Relaxed structures from a DFT study of WSi2 (I4/mmm); C11b structure, in shear on (013) along [100]

They can include metastable forms, forms that only their symmetry keeps from distorting, and reference structures, such as a clean host or a free molecule. Many lattices were held, and may come from another functional.

The crystal (WSi2), relaxed in r2SCAN with its shear strain held at 1.4% and its other strains free:
{"group": "P-1", "cell": {"a": 3.211, "b": 3.211, "c": 4.493, "alpha": 110.75, "beta": 110.16, "gamma": 90.51}, "sites": [["Si", "2i", 0.3354, 0.3349, 0.6697], ["W", "1a", 0, 0, 0]]}

The crystal (WSi2), relaxed in r2SCAN with its shear strain held at 3.5% and its other strains free:
{"group": "P-1", "cell": {"a": 3.211, "b": 3.214, "c": 4.468, "alpha": 110.7, "beta": 109.13, "gamma": 91.27}, "sites": [["Si", "2i", 0.336, 0.3351, 0.6697], ["W", "1a", 0, 0, 0]]}

The crystal (WSi2), relaxed in r2SCAN with its shear strain held at 7% and its other strains free:
{"group": "P-1", "cell": {"a": 3.211, "b": 3.223, "c": 4.433, "alpha": 110.74, "beta": 107.37, "gamma": 92.55}, "sites": [["Si", "2i", 0.3368, 0.3358, 0.6696], ["W", "1a", 0, 0, 0]]}

The crystal (WSi2), relaxed in r2SCAN with its shear strain held at 10.5% and its other strains free:
{"group": "P-1", "cell": {"a": 3.211, "b": 3.239, "c": 4.411, "alpha": 110.99, "beta": 105.55, "gamma": 93.81}, "sites": [["Si", "2i", 0.3367, 0.3372, 0.6693], ["W", "1a", 0, 0, 0]]}

The crystal (WSi2), relaxed in r2SCAN with its shear strain held at 14% and its other strains free:
{"group": "P-1", "cell": {"a": 3.212, "b": 3.26, "c": 4.402, "alpha": 111.44, "beta": 103.7, "gamma": 95.08}, "sites": [["Si", "2i", 0.3348, 0.3393, 0.6686], ["W", "1a", 0, 0, 0]]}

The crystal (WSi2), relaxed in r2SCAN with its shear strain held at 17.5% and its other strains free:
{"group": "P-1", "cell": {"a": 3.21, "b": 3.29, "c": 4.399, "alpha": 68.19, "beta": 73.21, "gamma": 83.6}, "sites": [["Si", "2i", 0.3301, 0.3244, 0.3329], ["W", "1a", 0, 0, 0]]}

The crystal (WSi2), relaxed in r2SCAN with its shear strain held at 21% and its other strains free:
{"group": "P-1", "cell": {"a": 3.213, "b": 3.331, "c": 4.392, "alpha": 68.43, "beta": 73.56, "gamma": 81.97}, "sites": [["Si", "2i", 0.3169, 0.3134, 0.3357], ["W", "1a", 0, 0, 0]]}

The crystal (WSi2), relaxed in r2SCAN with its shear strain held at 24.5% and its other strains free:
{"group": "P-1", "cell": {"a": 3.241, "b": 3.386, "c": 4.413, "alpha": 68.43, "beta": 72.93, "gamma": 79.63}, "sites": [["Si", "2i", 0.2921, 0.2925, 0.3393], ["W", "1a", 0, 0, 0]]}

The crystal (WSi2), relaxed in r2SCAN with its shear strain held at 19.04% and its other strains free:
{"group": "P-1", "cell": {"a": 3.21, "b": 3.306, "c": 4.394, "alpha": 68.26, "beta": 73.42, "gamma": 82.92}, "sites": [["Si", "2i", 0.3251, 0.32, 0.334], ["W", "1a", 0, 0, 0]]}

The crystal (WSi2), relaxed in PBEsol with its shear strain held at 1.4% and its other strains free:
{"group": "P-1", "cell": {"a": 3.204, "b": 3.204, "c": 4.498, "alpha": 110.69, "beta": 110.09, "gamma": 90.5}, "sites": [["Si", "2i", 0.335, 0.3346, 0.6691], ["W", "1a", 0, 0, 0]]}

The crystal (WSi2), relaxed in PBEsol with its shear strain held at 3.5% and its other strains free:
{"group": "P-1", "cell": {"a": 3.204, "b": 3.207, "c": 4.472, "alpha": 110.63, "beta": 109.06, "gamma": 91.26}, "sites": [["Si", "2i", 0.3356, 0.3348, 0.6691], ["W", "1a", 0, 0, 0]]}

The crystal (WSi2), relaxed in PBEsol with its shear strain held at 7% and its other strains free:
{"group": "P-1", "cell": {"a": 3.203, "b": 3.216, "c": 4.439, "alpha": 110.7, "beta": 107.27, "gamma": 92.5}, "sites": [["Si", "2i", 0.3363, 0.3355, 0.6689], ["W", "1a", 0, 0, 0]]}

The crystal (WSi2), relaxed in PBEsol with its shear strain held at 10.5% and its other strains free:
{"group": "P-1", "cell": {"a": 3.203, "b": 3.231, "c": 4.418, "alpha": 110.98, "beta": 105.44, "gamma": 93.74}, "sites": [["Si", "2i", 0.3358, 0.3367, 0.6684], ["W", "1a", 0, 0, 0]]}

The crystal (WSi2), relaxed in PBEsol with its shear strain held at 14% and its other strains free:
{"group": "P-1", "cell": {"a": 3.201, "b": 3.252, "c": 4.411, "alpha": 111.46, "beta": 103.56, "gamma": 94.99}, "sites": [["Si", "2i", 0.3337, 0.3387, 0.6675], ["W", "1a", 0, 0, 0]]}

The crystal (WSi2), relaxed in PBEsol with its shear strain held at 17.5% and its other strains free:
{"group": "P-1", "cell": {"a": 3.199, "b": 3.281, "c": 4.4, "alpha": 68.44, "beta": 73.45, "gamma": 83.72}, "sites": [["Si", "2i", 0.3295, 0.3243, 0.3339], ["W", "1a", 0, 0, 0]]}

The crystal (WSi2), relaxed in PBEsol with its shear strain held at 21% and its other strains free:
{"group": "P-1", "cell": {"a": 3.198, "b": 3.32, "c": 4.39, "alpha": 68.72, "beta": 73.9, "gamma": 82.15}, "sites": [["Si", "2i", 0.3185, 0.3152, 0.3363], ["W", "1a", 0, 0, 0]]}

The crystal (WSi2), relaxed in PBEsol with its shear strain held at 24.5% and its other strains free:
{"group": "P-1", "cell": {"a": 3.209, "b": 3.37, "c": 4.397, "alpha": 68.86, "beta": 73.8, "gamma": 80.19}, "sites": [["Si", "2i", 0.2995, 0.2997, 0.3396], ["W", "1a", 0, 0, 0]]}

The crystal (WSi2), relaxed in PBEsol with its shear strain held at 22.75% and its other strains free:
{"group": "P-1", "cell": {"a": 3.201, "b": 3.343, "c": 4.391, "alpha": 68.82, "beta": 73.95, "gamma": 81.24}, "sites": [["Si", "2i", 0.3105, 0.3085, 0.3378], ["W", "1a", 0, 0, 0]]}

The crystal (WSi2), relaxed in PBEsol with its shear strain held at 21.88% and its other strains free:
{"group": "P-1", "cell": {"a": 3.199, "b": 3.331, "c": 4.389, "alpha": 68.79, "beta": 73.97, "gamma": 81.73}, "sites": [["Si", "2i", 0.3149, 0.3121, 0.337], ["W", "1a", 0, 0, 0]]}

The crystal (WSi2), relaxed in PBEsol with its shear strain held at 19.6% and its other strains free:
{"group": "P-1", "cell": {"a": 3.198, "b": 3.304, "c": 4.393, "alpha": 68.57, "beta": 73.74, "gamma": 82.79}, "sites": [["Si", "2i", 0.3235, 0.3191, 0.335], ["W", "1a", 0, 0, 0]]}

The crystal (WSi2), relaxed in RPBE with its shear strain held at 1.4% and its other strains free:
{"group": "P-1", "cell": {"a": 3.241, "b": 3.242, "c": 4.543, "alpha": 110.72, "beta": 110.13, "gamma": 90.51}, "sites": [["Si", "2i", 0.335, 0.3346, 0.6691], ["W", "1a", 0, 0, 0]]}

The crystal (WSi2), relaxed in RPBE with its shear strain held at 3.5% and its other strains free:
{"group": "P-1", "cell": {"a": 3.241, "b": 3.244, "c": 4.517, "alpha": 110.67, "beta": 109.1, "gamma": 91.26}, "sites": [["Si", "2i", 0.3356, 0.3347, 0.669], ["W", "1a", 0, 0, 0]]}

The crystal (WSi2), relaxed in RPBE with its shear strain held at 7% and its other strains free:
{"group": "P-1", "cell": {"a": 3.241, "b": 3.253, "c": 4.484, "alpha": 110.73, "beta": 107.32, "gamma": 92.51}, "sites": [["Si", "2i", 0.3362, 0.3355, 0.6688], ["W", "1a", 0, 0, 0]]}

The crystal (WSi2), relaxed in RPBE with its shear strain held at 10.5% and its other strains free:
{"group": "P-1", "cell": {"a": 3.241, "b": 3.268, "c": 4.463, "alpha": 111.01, "beta": 105.48, "gamma": 93.75}, "sites": [["Si", "2i", 0.3357, 0.3368, 0.6683], ["W", "1a", 0, 0, 0]]}

The crystal (WSi2), relaxed in RPBE with its shear strain held at 14% and its other strains free:
{"group": "P-1", "cell": {"a": 3.24, "b": 3.29, "c": 4.457, "alpha": 111.48, "beta": 103.62, "gamma": 95.02}, "sites": [["Si", "2i", 0.3333, 0.339, 0.6673], ["W", "1a", 0, 0, 0]]}

The crystal (WSi2), relaxed in RPBE with its shear strain held at 17.5% and its other strains free:
{"group": "P-1", "cell": {"a": 3.239, "b": 3.32, "c": 4.448, "alpha": 68.4, "beta": 73.32, "gamma": 83.65}, "sites": [["Si", "2i", 0.3284, 0.3233, 0.3342], ["W", "1a", 0, 0, 0]]}

The crystal (WSi2), relaxed in RPBE with its shear strain held at 21% and its other strains free:
{"group": "P-1", "cell": {"a": 3.242, "b": 3.36, "c": 4.44, "alpha": 68.7, "beta": 73.67, "gamma": 82.01}, "sites": [["Si", "2i", 0.3155, 0.3126, 0.337], ["W", "1a", 0, 0, 0]]}

The crystal (WSi2), relaxed in RPBE with its shear strain held at 24.5% and its other strains free:
{"group": "P-1", "cell": {"a": 3.261, "b": 3.412, "c": 4.453, "alpha": 68.75, "beta": 73.34, "gamma": 79.89}, "sites": [["Si", "2i", 0.2945, 0.2949, 0.3402], ["W", "1a", 0, 0, 0]]}

The crystal (WSi2), relaxed in RPBE with its shear strain held at 18.83% and its other strains free:
{"group": "P-1", "cell": {"a": 3.239, "b": 3.334, "c": 4.444, "alpha": 68.49, "beta": 73.48, "gamma": 83.05}, "sites": [["Si", "2i", 0.3239, 0.3194, 0.3352], ["W", "1a", 0, 0, 0]]}
